Relaxed point defects in Al7Sb2Te8 (P1)

Each is one defect in a periodic cell, named by the atoms that it adds and removes. Nearby atoms may have rearranged, and its site needn't be the most stable one. Unless it was free, the lattice is the bulk crystal's, which may come from another functional.

One Te vacancy (Al42Sb12Te47, charge -2), loosely relaxed in r2SCAN+rVV10:
101
Lattice="-9.75 0.001 6.9346 2.4378 -0.0218 13.6684 -0.0233 21.3453 -0.0295" pbc="T T T"
Te -3.591 19.363 2.522
Te -3.565 2.119 2.58
Te -3.5 6.526 2.599
Sb 0.056 17.026 2.625
Te 0.007 4.411 2.719
Te 0.071 8.537 2.714
Te -3.749 10.76 2.651
Te 0.117 12.792 2.656
Sb 0.516 0.024 2.977
Al -4.666 17.032 3.326
Al -4.787 4.369 3.433
Al -1.341 14.883 3.419
Al -1.212 10.598 3.461
Al -1.084 19.289 3.474
Al -1.052 2.11 3.555
Sb -5.109 -0.002 5.404
Te -1.46 6.456 5.923
Te -5.018 12.756 5.969
Te -5.029 16.906 5.961
Sb -4.951 4.338 6.087
Te -4.816 8.489 6.139
Te -1.268 10.607 6.093
Te -1.176 14.83 6.082
Te -1.441 19.212 6.125
Te -1.467 2.01 6.201
Te -8.62 10.543 6.156
Te -8.484 14.834 6.154
Te -8.75 19.228 6.189
Te -8.776 2.049 6.257
Al 1.097 6.504 6.398
Al 1.158 2 6.713
Al -6.111 19.255 6.692
Al -6.15 2.057 6.751
Al -2.429 4.363 6.942
Al -2.641 12.719 6.881
Al -2.547 16.942 6.85
Al -9.712 4.419 7.001
Al -6.35 6.461 7.025
Al -6.067 10.659 7.06
Te 1.355 6.513 9.194
Te 1.257 10.676 9.186
Te 1.164 14.845 9.248
Te -2.51 8.511 9.348
Te -6.121 14.832 9.28
Te 1.29 19.347 9.306
Te -5.975 1.996 9.433
Te 1.298 2.067 9.405
Te -6.03 19.352 9.376
Te -2.288 12.803 9.518
Sb -2.394 17.025 9.489
Te -2.479 4.438 9.594
Te -6.097 6.556 9.646
Te -6.191 10.589 9.67
Sb -1.893 0.013 9.857
Al 0.116 4.381 10.125
Al -0.082 8.577 10.128
Al 0.205 17.032 10.14
Al -7.142 4.282 10.241
Al -3.665 10.629 10.247
Al -7.085 17.012 10.187
Al -3.78 14.872 10.285
Al -3.526 19.291 10.338
Al -3.47 2.094 10.403
Al -8.032 8.496 11.712
Sb -0.207 -0.015 12.236
Sb -7.568 21.305 12.26
Te -0.091 12.753 12.675
Sb -0.023 4.338 12.795
Te -3.895 6.535 12.799
Te 0.094 8.488 12.846
Te -7.453 16.89 12.827
Te -0.151 16.916 12.775
Sb -7.347 4.204 12.884
Te -3.777 10.563 12.929
Te -7.389 13 12.851
Te -3.54 14.854 12.948
Te -3.864 2.032 13.049
Te -3.885 19.223 12.991
Al -8.256 10.59 13.293
Al -1.245 2.079 13.545
Al -1.247 19.254 13.51
Al -1.473 6.447 13.617
Al -8.551 19.22 13.558
Al -1.207 10.653 13.657
Al 2.253 12.688 13.68
Al -5.033 12.767 13.734
Al -4.97 16.935 13.713
Al 2.332 16.932 13.655
Al -4.853 4.373 13.778
Te -1.252 14.827 16.096
Te -4.958 8.486 16.175
Te -4.906 4.423 16.438
Te -4.737 12.799 16.402
Sb -4.83 17.012 16.355
Sb -4.358 0.014 16.7
Al -6.051 10.592 17.146
Al -2.6 8.536 17.151
Al -6.232 14.871 17.159
Al -5.962 19.278 17.205
Al -5.931 2.094 17.283
Te -6.256 6.496 19.648

One Te vacancy (Al42Sb12Te47, charge -4), relaxed in r2SCAN+rVV10:
101
Lattice="-9.75 0.001 6.9346 2.4378 -0.0218 13.6684 -0.0233 21.3453 -0.0295" pbc="T T T"
Te -3.52 6.548 2.614
Te 0.099 12.791 2.629
Sb 0.022 17.033 2.602
Te -3.727 19.194 2.636
Sb 0.245 0.023 2.672
Te -3.685 2.241 2.669
Te -0.036 4.43 2.682
Te 0.121 8.552 2.782
Al -1.364 14.894 3.379
Al -4.736 16.905 3.416
Al -1.194 19.281 3.414
Al -1.148 2.127 3.477
Al -4.864 4.441 3.495
Al -1.214 10.604 3.465
Sb -5.064 -0.002 5.445
Te -1.419 6.437 5.946
Te -4.98 12.809 5.89
Te -1.135 14.865 6.036
Te -1.456 2.018 6.126
Sb -4.959 4.395 6.139
Te -4.826 8.512 6.111
Te -8.596 10.563 6.14
Te -1.292 10.641 6.096
Te -8.483 14.828 6.117
Te -5.032 16.838 6.051
Te -8.641 19.168 6.145
Te -1.41 19.208 6.072
Te -8.681 2.115 6.207
Al 1.114 6.378 6.509
Al 1.158 1.912 6.706
Al -6.042 19.234 6.726
Al -6.094 2.075 6.782
Al -2.619 12.793 6.844
Al -2.521 16.971 6.831
Al -2.421 4.336 6.93
Al -9.695 4.434 6.972
Al -6.02 10.727 6.997
Al -6.355 6.495 7.084
Te 1.214 10.658 9.222
Te 1.34 6.452 9.271
Te -2.524 8.52 9.341
Te 1.105 14.884 9.266
Sb -2.082 0.012 9.397
Te -6.049 2.05 9.446
Te 1.26 1.969 9.44
Te -6.169 14.809 9.357
Te -6.095 19.322 9.39
Te 1.249 19.418 9.377
Te -2.292 12.859 9.481
Sb -2.417 17.082 9.468
Te -2.492 4.387 9.573
Te -6.155 10.656 9.575
Te -6.129 6.593 9.702
Al 0.083 4.28 10.15
Al -0.106 8.529 10.144
Al -3.651 10.678 10.184
Al -7.134 17.02 10.213
Al 0.169 17.093 10.167
Al -3.529 19.415 10.204
Al -3.471 1.972 10.268
Al -7.201 4.307 10.256
Al -3.788 14.933 10.258
Al -8.144 8.406 11.899
Sb -7.647 21.299 12.151
Te -0.095 12.743 12.659
Sb -0.017 4.277 12.817
Te -3.874 6.475 12.808
Te -0.143 16.944 12.803
Sb -7.311 4.124 12.907
Te 0.079 8.466 12.854
Te -3.779 10.59 12.872
Te -7.425 12.974 12.86
Te -3.544 14.879 12.922
Te -7.392 16.963 12.867
Te -3.741 19.299 12.918
Te -3.724 1.931 12.972
Sb 0.547 -0.021 13.286
Al -8.284 10.577 13.359
Al -1.114 1.962 13.65
Al -1.457 6.385 13.623
Al -1.217 10.644 13.633
Al 2.346 16.939 13.634
Al -8.531 19.307 13.584
Al -1.115 19.342 13.626
Al -4.771 4.242 13.724
Al 2.255 12.699 13.651
Al -5.043 12.796 13.687
Al -4.879 17.049 13.674
Te -4.977 8.511 16.127
Te -1.289 14.744 16.11
Te -1.314 10.729 16.294
Sb -4.853 17.003 16.323
Te -4.948 4.413 16.377
Te -4.79 12.807 16.359
Sb -4.326 0.006 16.704
Al -2.622 8.541 17.124
Al -6.072 10.597 17.131
Al -6.278 14.896 17.12
Al -5.935 2.072 17.235
Al -5.963 19.286 17.168
Te -6.234 6.533 19.65

One Te vacancy (Al42Sb12Te47, charge +1, atomic moments summing to 0.3 μB), relaxed in r2SCAN+rVV10:
101
Lattice="-9.75 0.001 6.9346 2.4378 -0.0218 13.6684 -0.0233 21.3453 -0.0295" pbc="T T T"
Te -3.598 19.366 2.53
Te -3.494 2.051 2.575
Te -3.509 6.463 2.599
Te 0.106 12.838 2.602
Sb 0.035 17.052 2.635
Te -0.019 4.471 2.801
Te -0.164 8.382 3.126
Al -4.672 17.045 3.338
Al -4.743 4.264 3.387
Al -1.193 10.707 3.41
Al -1.381 14.933 3.426
Al -1.098 19.317 3.496
Al -1.006 2.085 3.603
Sb -5.108 21.326 5.43
Te -5.025 12.906 5.801
Sb -4.787 4.171 6.028
Te -4.706 8.559 5.983
Te -5.031 16.902 5.971
Te -1.374 6.5 6.103
Te -1.386 10.658 6.112
Te -1.166 14.863 6.092
Te -1.442 19.247 6.147
Te -1.348 1.996 6.248
Te -8.482 14.89 6.151
Te -8.759 19.273 6.211
Te -8.733 2.202 6.304
Te -8.499 6.843 6.405
Al -6.026 10.766 6.743
Al -6.122 19.237 6.715
Al -6.133 2.009 6.828
Al -5.97 6.352 6.857
Al -2.725 12.848 6.872
Al -2.558 16.986 6.86
Al -2.319 4.316 7.044
Al 0.976 11.259 7.037
Al -9.698 4.531 7.091
Al 0.566 5.489 7.367
Al -7.738 8.173 8.809
Te 1.154 14.824 9.237
Te -2.536 8.475 9.295
Te -6.337 10.499 9.33
Te -6.159 14.803 9.307
Te 1.274 19.334 9.313
Te 1.359 2.017 9.41
Te -6.028 19.314 9.39
Te -5.996 2.031 9.513
Te -5.854 6.451 9.54
Te -2.474 12.751 9.511
Sb -2.406 17.025 9.495
Te 1.503 6.631 9.578
Te 1.127 10.807 9.568
Te -2.527 4.421 9.681
Sb -9.192 0.018 9.926
Sb -1.901 0.018 9.861
Al 0.127 4.343 10.006
Al 0.19 17.025 10.135
Al -3.756 10.523 10.226
Al -7.119 17.004 10.211
Al -7.195 4.285 10.289
Al -0.187 8.548 10.272
Al -3.827 14.917 10.31
Al -3.528 19.293 10.359
Al -3.48 2.065 10.493
Sb -0.207 21.311 12.188
Sb -7.502 21.233 12.254
Te -7.33 12.702 12.543
Sb 0.051 4.344 12.734
Te -0.17 12.835 12.695
Te -7.47 16.846 12.845
Te -0.162 16.906 12.77
Sb -7.267 4.251 12.946
Te -3.861 6.558 12.868
Te 0.085 8.515 12.924
Te -3.815 10.517 12.902
Te -3.583 14.853 12.964
Te -3.886 19.234 13.005
Te -3.798 2.046 13.148
Al -1.15 2.071 13.55
Al -1.247 19.255 13.516
Al -8.455 1.952 13.646
Al -1.426 6.393 13.609
Al -1.231 10.698 13.643
Al 2.202 12.806 13.628
Al -8.554 19.193 13.573
Al -5.028 12.747 13.707
Al -4.996 16.966 13.731
Al 2.31 16.985 13.664
Al -4.779 4.387 13.862
Te -4.997 8.502 16.128
Te -1.271 14.839 16.082
Te -1.322 10.768 16.302
Te -4.798 12.824 16.344
Sb -4.835 17.044 16.367
Te -4.879 4.437 16.528
Sb -4.335 0.021 16.759
Al -2.588 8.52 17.012
Al -6.029 10.618 17.117
Al -6.254 14.932 17.158
Al -5.98 19.302 17.23
Al -5.909 2.086 17.323
Te -6.191 10.631 19.772

One Te vacancy (Al42Sb12Te47, charge -1, atomic moments summing to 0.4 μB), relaxed in r2SCAN+rVV10:
101
Lattice="-9.75 0.001 6.9346 2.4378 -0.0218 13.6684 -0.0233 21.3453 -0.0295" pbc="T T T"
Te -3.59 19.361 2.51
Te -3.576 2.143 2.591
Te -3.506 6.536 2.612
Te 0.012 8.532 2.6
Te 0.104 12.793 2.645
Sb 0.05 17.029 2.617
Te -0.003 4.423 2.723
Te -3.753 10.781 2.658
Sb 0.511 0.035 2.986
Al -4.668 17.033 3.32
Al -1.214 10.603 3.438
Al -1.35 14.89 3.418
Al -4.795 4.388 3.459
Al -1.088 19.291 3.473
Al -1.062 2.116 3.558
Sb -5.094 0.006 5.414
Te -1.424 6.536 5.904
Te -5.003 12.723 6.008
Te -5.024 16.91 5.957
Sb -4.936 4.377 6.125
Te -4.82 8.493 6.146
Te -1.273 10.535 6.068
Te -1.165 14.811 6.082
Te -1.441 19.211 6.124
Te -1.466 2.056 6.205
Te -8.64 10.542 6.156
Te -8.47 14.831 6.15
Te -8.748 19.23 6.188
Te -8.76 2.055 6.267
Al 1.105 6.586 6.427
Al 1.153 2.039 6.722
Al -6.108 19.259 6.695
Al -6.132 2.072 6.761
Al -2.543 16.933 6.846
Al -2.39 4.422 6.939
Al -2.606 12.693 6.887
Al -9.709 4.412 7.004
Al -6.37 6.494 7.026
Al -6.098 10.632 7.061
Te 1.365 6.547 9.212
Te 1.242 10.637 9.18
Te 1.175 14.818 9.22
Te -6.138 14.828 9.289
Te 1.284 19.34 9.309
Te -5.969 2.046 9.447
Te 1.303 2.076 9.411
Te -2.53 8.501 9.352
Te -6.029 19.357 9.379
Te -2.314 12.776 9.531
Sb -2.392 17.016 9.485
Te -2.462 4.461 9.592
Te -6.122 6.608 9.706
Te -6.232 10.587 9.709
Sb -1.895 0.02 9.859
Al 0.129 4.384 10.129
Al 0.212 17.009 10.119
Al -0.113 8.566 10.169
Al -7.094 17.019 10.186
Al -7.173 4.294 10.275
Al -3.674 10.605 10.287
Al -3.792 14.872 10.281
Al -3.523 19.288 10.336
Al -3.459 2.109 10.412
Al -7.815 8.456 11.302
Sb -0.209 -0.012 12.239
Sb -7.548 -0.008 12.295
Te -0.087 12.743 12.645
Sb -0.02 4.338 12.8
Te -3.88 6.543 12.819
Te -7.409 12.79 12.809
Te -7.458 16.895 12.823
Te -0.144 16.899 12.758
Sb -7.343 4.274 12.913
Te 0.102 8.487 12.864
Te -3.576 14.828 12.946
Te -3.764 10.538 12.954
Te -3.879 19.217 12.989
Te -3.87 2.049 13.058
Al -8.303 10.405 13.353
Al -1.24 19.239 13.499
Al -1.251 2.077 13.554
Al -1.46 6.445 13.63
Al 2.337 16.931 13.646
Al -8.552 19.235 13.562
Al -1.194 10.66 13.665
Al -5.048 12.732 13.739
Al 2.249 12.703 13.669
Al -4.976 16.936 13.709
Al -4.838 4.389 13.802
Te -1.261 14.819 16.099
Te -4.963 8.483 16.187
Sb -4.832 17.01 16.35
Te -4.746 12.794 16.397
Te -4.909 4.431 16.461
Sb -4.351 0.014 16.71
Al -2.601 8.551 17.146
Al -6.049 10.592 17.151
Al -6.234 14.875 17.157
Al -5.963 19.277 17.205
Al -5.922 2.09 17.291
Te -6.271 6.509 19.667

One interstitial Al atom (Al43Sb12Te48, charge +1), relaxed in r2SCAN+rVV10:
103
Lattice="-9.75 0.001 6.9346 2.4378 -0.0218 13.6684 -0.0233 21.3453 -0.0295" pbc="T T T"
Te -0.108 8.509 2.469
Te -3.588 2.06 2.634
Te -3.52 6.514 2.637
Te 0.108 12.818 2.65
Sb 0.032 17.018 2.609
Te -3.623 19.381 2.556
Te -0.048 4.453 2.697
Te -3.738 10.777 2.677
Al -4.683 17.034 3.331
Al -1.043 2.098 3.449
Al -4.789 4.333 3.408
Al -1.179 10.629 3.431
Al -1.385 14.898 3.418
Al -1.094 19.302 3.377
Sb -5.135 21.323 5.499
Te -1.39 6.507 5.915
Te -4.991 12.818 5.914
Te -5.049 16.896 5.972
Te -1.361 2.141 6.144
Sb -4.921 4.316 6.057
Te -4.796 8.511 6.1
Te -1.319 10.554 6.086
Te -8.466 14.844 6.144
Te -1.16 14.842 6.081
Te -1.363 19.135 6.069
Te -8.741 2.025 6.245
Te -8.63 10.562 6.154
Te -8.744 19.25 6.179
Al -6.144 2.08 6.821
Al 0.998 6.429 6.805
Al -6.133 19.202 6.764
Al -6.327 6.454 6.857
Al -6.068 10.706 6.889
Al -2.632 12.739 6.873
Al -2.597 16.901 6.886
Al -9.685 4.385 6.973
Al -2.442 4.449 6.983
Al -2.882 21.306 7.169
Te 1.163 14.832 9.229
Te -2.542 8.505 9.326
Te -6.151 14.83 9.294
Te 1.265 19.354 9.344
Te 1.294 2.059 9.425
Te 1.348 6.499 9.447
Te -6.078 19.326 9.427
Te -6.041 2.09 9.494
Te -5.966 6.512 9.504
Te -6.174 10.776 9.545
Te 1.14 10.768 9.482
Te -2.324 12.808 9.517
Sb -2.396 17.021 9.504
Te -2.479 4.438 9.615
Sb -9.197 0.026 9.913
Sb -1.972 0.009 9.863
Al 0.208 17.013 10.147
Al 0.09 4.315 10.231
Al -7.133 16.995 10.223
Al -7.246 4.343 10.293
Al -7.481 8.579 10.323
Al -0.168 8.571 10.255
Al -3.615 10.62 10.298
Al -3.814 14.886 10.298
Al -3.575 19.256 10.334
Al -3.527 2.111 10.41
Sb -7.536 21.329 12.273
Sb -0.154 21.312 12.294
Te -0.118 12.802 12.715
Te -3.829 6.523 12.81
Te -7.432 12.809 12.782
Te -0.153 16.895 12.78
Sb -7.326 4.314 12.939
Sb -0.029 4.281 12.877
Te 0.078 8.497 12.904
Te -7.464 16.882 12.859
Te -7.241 8.499 12.974
Te -3.759 10.541 12.95
Te -3.588 14.824 12.95
Te -3.866 19.227 12.989
Te -3.865 2.015 13.057
Al -1.226 19.245 13.527
Al -1.243 2.007 13.594
Al 2.338 16.941 13.634
Al -8.457 19.24 13.618
Al -8.483 2.037 13.689
Al -1.431 6.421 13.655
Al -1.195 10.69 13.688
Al -5.068 12.733 13.735
Al 2.244 12.73 13.668
Al -4.966 16.945 13.714
Al -4.796 4.376 13.794
Al -8.506 10.698 13.76
Te -1.285 14.83 16.091
Te -4.984 8.497 16.194
Te -4.909 4.42 16.449
Te -4.762 12.801 16.382
Sb -4.842 17.025 16.352
Sb -4.354 0.01 16.629
Al -2.609 8.555 17.117
Al -6.049 10.615 17.167
Al -6.241 14.889 17.153
Al -5.959 19.301 17.187
Al -5.91 2.065 17.257
Te -6.278 6.51 19.661

One interstitial Al atom (Al43Sb12Te48, charge +3), relaxed in r2SCAN+rVV10:
103
Lattice="-9.75 0.001 6.9346 2.4378 -0.0218 13.6684 -0.0233 21.3453 -0.0295" pbc="T T T"
Al -0.001 8.533 0.086
Al -0.012 4.302 0.155
Te -3.583 19.347 2.532
Te -3.528 2.051 2.602
Sb 0.063 17.062 2.643
Te -3.49 6.486 2.651
Te -0.105 8.465 2.683
Te -3.76 10.803 2.683
Te 0.146 12.856 2.669
Te -0.004 4.447 2.772
Al -4.656 17.03 3.349
Al -4.755 4.261 3.413
Al -1.234 10.784 3.461
Al -1.365 14.98 3.478
Al -1.089 19.314 3.506
Al -1.026 2.056 3.583
Sb -5.086 21.309 5.401
Te -4.974 12.823 5.892
Te -1.387 6.536 6.008
Te -5.016 16.894 5.979
Sb -4.873 4.255 6.058
Te -4.729 8.507 6.077
Te -1.315 10.561 6.087
Te -8.547 10.736 6.119
Te -1.123 14.864 6.124
Te -1.434 2.016 6.22
Te -8.438 14.888 6.179
Te -1.435 19.247 6.153
Te -8.739 19.267 6.208
Te -8.729 2.058 6.263
Al 1.191 1.982 6.711
Al 1.038 6.368 6.749
Al -6.106 19.235 6.723
Al -6.114 1.988 6.792
Al -6.15 6.42 6.872
Al -5.908 10.7 6.93
Al -2.608 12.798 6.871
Al -2.548 16.983 6.881
Al -2.356 4.358 6.955
Te -6.129 14.833 9.311
Te 1.172 14.815 9.257
Te 1.298 19.329 9.326
Te 1.332 2.037 9.401
Te 1.399 6.454 9.408
Te -2.547 8.485 9.384
Te 1.141 10.783 9.424
Te -6.021 19.343 9.399
Te -5.966 2.024 9.473
Te -5.913 6.455 9.501
Te -2.319 12.824 9.515
Sb -2.384 17.039 9.514
Te -2.455 4.423 9.607
Te -6.15 10.8 9.559
Sb -9.186 0.017 9.919
Sb -1.877 -0.003 9.855
Al -0.099 8.536 10.063
Al 0.102 4.262 10.183
Al -7.092 17.027 10.224
Al 0.212 17.021 10.152
Al -7.185 4.234 10.284
Al -7.292 8.552 10.333
Al -3.559 10.652 10.322
Al -3.799 14.933 10.318
Al -3.446 2.056 10.438
Al -3.527 19.295 10.371
Sb -0.205 21.283 12.199
Sb -7.522 21.299 12.268
Te -0.099 12.827 12.622
Sb -0.023 4.241 12.838
Te -3.829 6.53 12.838
Te -0.07 8.514 12.826
Te -7.406 12.837 12.751
Te -0.146 16.881 12.785
Sb -7.308 4.251 12.924
Te -7.456 16.883 12.853
Te -7.223 8.492 12.964
Te -3.759 10.559 12.977
Te -3.561 14.853 12.975
Te -3.875 19.236 13.019
Te -3.867 2.011 13.082
Al -1.24 19.22 13.522
Al -1.252 1.956 13.583
Al -8.547 19.226 13.583
Al -1.466 6.276 13.705
Al -8.477 10.725 13.688
Al -1.232 10.835 13.717
Al -5.051 12.794 13.734
Al 2.172 12.919 13.736
Al -4.983 16.967 13.738
Al 2.322 16.994 13.678
Al -4.798 4.356 13.803
Te -1.247 14.8 16.131
Te -4.986 8.428 16.229
Te -4.759 12.805 16.393
Sb -4.814 17.017 16.373
Te -4.87 4.393 16.462
Sb -4.314 -0.014 16.721
Al -6.044 10.601 17.022
Al -2.583 8.526 17.087
Al -6.245 14.923 17.178
Al -5.958 19.274 17.228
Al -5.898 2.041 17.277
Te -6.187 6.424 19.6

One interstitial Al atom (Al43Sb12Te48, charge -1), relaxed in r2SCAN+rVV10:
103
Lattice="-9.75 0.001 6.9346 2.4378 -0.0218 13.6684 -0.0233 21.3453 -0.0295" pbc="T T T"
Te -0.127 8.535 2.47
Te -0.092 4.411 2.625
Te 0.061 12.848 2.637
Sb -0.009 17.076 2.603
Te -3.738 2.102 2.682
Te -3.557 6.514 2.675
Te -3.766 10.785 2.685
Sb 0.454 0.023 2.908
Al -1.222 19.355 3.313
Al -1.166 2.055 3.353
Al -1.202 10.654 3.428
Al -1.422 14.951 3.394
Al -4.773 17.002 3.428
Sb -4.924 21.325 5.628
Te -1.312 6.519 5.89
Te -4.998 12.83 5.931
Te -8.575 2.018 6.142
Te -1.333 2.18 6.098
Sb -4.912 4.36 6.091
Te -4.812 8.522 6.118
Te -1.326 10.576 6.086
Te -8.462 14.868 6.123
Te -1.135 14.857 6.057
Te -5.044 16.863 6.075
Te -1.334 19.14 6.055
Te -8.579 19.275 6.132
Te -8.64 10.592 6.153
Al 1.053 6.398 6.831
Al -6.007 19.237 6.826
Al -6.023 2.063 6.852
Al -9.629 4.32 6.904
Al -2.415 4.474 6.944
Al -6.335 6.456 6.9
Al -6.076 10.718 6.898
Al -2.624 12.777 6.862
Al -2.566 16.922 6.884
Al -2.764 21.332 7.108
Te -2.556 8.526 9.326
Te 1.093 14.821 9.283
Te -6.252 14.834 9.39
Te -6.102 2.11 9.518
Te 1.169 2.067 9.503
Te 1.315 6.489 9.481
Te 1.112 10.771 9.493
Te -2.372 12.838 9.514
Sb -2.442 17.014 9.504
Te -6.126 19.324 9.48
Te 1.119 19.348 9.482
Te -2.545 4.496 9.567
Te -6.02 6.511 9.553
Te -6.197 10.78 9.555
Sb -2.035 0.031 9.66
Al 0.133 17.002 10.221
Al -3.538 2.115 10.28
Al -7.32 4.325 10.318
Al 0 4.313 10.251
Al -7.508 8.585 10.346
Al -0.184 8.563 10.266
Al -3.632 10.639 10.296
Al -3.879 14.917 10.299
Al -7.196 17.034 10.299
Al -3.582 19.298 10.255
Sb -7.539 -0.001 12.347
Te -0.139 12.812 12.729
Te -3.792 6.492 12.819
Te -7.446 12.816 12.796
Te -3.713 1.983 12.922
Sb -0.003 4.249 12.895
Te 0.064 8.497 12.917
Te -3.589 14.858 12.946
Te -0.104 16.917 12.866
Te -7.418 16.968 12.945
Te -3.694 19.258 12.906
Sb -7.292 4.271 12.964
Te -7.235 8.513 12.991
Te -3.769 10.571 12.951
Sb 0.481 21.314 13.113
Al 2.411 17.026 13.617
Al -1.072 19.324 13.63
Al -1.11 1.918 13.658
Al -4.723 4.287 13.744
Al -1.401 6.378 13.684
Al -1.203 10.692 13.696
Al -5.072 12.777 13.73
Al 2.237 12.775 13.653
Al -4.889 17.049 13.714
Al -8.471 2.006 13.775
Al -8.511 10.702 13.773
Al -8.437 19.327 13.755
Sb -4.875 0.006 15.889
Te -5.003 8.51 16.208
Te -1.353 14.809 16.156
Te -1.342 19.295 16.311
Te -4.968 4.394 16.38
Te -4.806 12.827 16.378
Sb -4.896 17.073 16.355
Al -5.951 1.977 17.106
Al -2.444 4.331 17.115
Al -2.625 8.555 17.13
Al -6.286 14.938 17.129
Al -6.025 19.406 17.089
Al -6.069 10.634 17.164
Te -6.264 6.507 19.663

One interstitial Al atom (Al43Sb12Te48, charge -3), loosely relaxed in r2SCAN+rVV10:
103
Lattice="-9.75 0.001 6.9346 2.4378 -0.0218 13.6684 -0.0233 21.3453 -0.0295" pbc="T T T"
Te -0.121 8.518 2.451
Te -0.079 4.397 2.607
Te 0.052 12.827 2.637
Sb -0.013 17.002 2.599
Te -3.697 2.074 2.66
Te -3.562 6.467 2.659
Te -3.752 10.745 2.675
Te -3.718 19.273 2.674
Sb 0.503 0.032 2.893
Al -1.132 19.323 3.318
Al -1.122 2.042 3.438
Al -1.181 10.638 3.434
Al -4.745 16.96 3.449
Al -1.432 14.919 3.532
Sb -5.006 21.313 5.561
Te -1.306 6.553 5.901
Te -4.979 12.774 5.917
Te -1.164 19.128 5.983
Te -8.579 2.003 6.126
Te -1.36 2.109 6.109
Sb -4.869 4.324 6.083
Te -4.806 8.49 6.098
Te -1.333 10.54 6.084
Te -8.472 14.817 6.13
Te -1.217 14.937 6.113
Te -5.12 16.701 6.058
Te -8.635 10.557 6.15
Te -8.552 19.234 6.16
Al -6.02 2.031 6.821
Al 1.068 6.386 6.798
Al -2.557 12.838 6.784
Al -5.876 19.155 6.837
Al -9.622 4.298 6.887
Al -2.331 4.417 6.865
Al -6.306 6.407 6.872
Al -6.066 10.689 6.885
Al -3.125 17.872 7.238
Al -3.311 20.466 7.366
Te -2.553 8.501 9.323
Te 1.115 14.795 9.275
Te -6.247 14.775 9.399
Te -6.086 2.104 9.49
Te 1.139 2.051 9.472
Te -2.546 4.468 9.504
Te -6.009 6.488 9.527
Te 1.315 6.454 9.457
Te -6.19 10.747 9.546
Te 1.123 10.733 9.475
Te -2.377 12.801 9.472
Te -6.138 19.241 9.522
Te 1.127 19.306 9.467
Sb -2.437 16.949 9.577
Sb -2.126 21.31 9.559
Al -3.518 2.072 10.235
Al -0.023 4.281 10.23
Al -0.174 8.528 10.245
Al 0.137 16.973 10.21
Al -7.314 4.303 10.299
Al -7.5 8.554 10.323
Al -3.619 10.627 10.28
Al -3.875 14.864 10.297
Al -7.212 16.972 10.313
Al -3.578 19.235 10.331
Sb -7.464 0.019 12.362
Te -0.126 12.762 12.703
Te -3.779 6.474 12.814
Te -7.449 12.811 12.8
Te -3.686 1.971 12.888
Sb 0.005 4.216 12.878
Sb -7.287 4.255 12.945
Te 0.07 8.467 12.899
Te -3.763 10.541 12.939
Te -3.573 14.801 12.948
Te -0.09 16.884 12.856
Te -7.222 8.507 12.969
Te -7.377 16.918 12.963
Te -3.682 19.229 13
Sb 0.469 21.27 13.028
Al -1.091 1.867 13.635
Al -1.063 19.293 13.65
Al -8.534 2.008 13.725
Al -4.719 4.257 13.712
Al -1.387 6.341 13.668
Al -8.522 10.692 13.745
Al -1.199 10.66 13.685
Al -5.074 12.747 13.728
Al 2.237 12.74 13.668
Al -4.86 17.002 13.729
Al -8.35 19.311 13.74
Sb -4.984 21.317 15.793
Te -1.315 14.792 16.133
Te -4.999 8.491 16.204
Te -4.956 4.351 16.35
Te -4.796 12.798 16.375
Sb -4.875 17.044 16.365
Al -5.984 1.939 17.094
Al -2.44 4.268 17.11
Al -2.614 8.519 17.112
Al -6.275 14.92 17.14
Al -6.029 19.368 17.132
Al -6.061 10.617 17.165
Te -6.241 6.486 19.649
Al -7.327 17.006 20.551
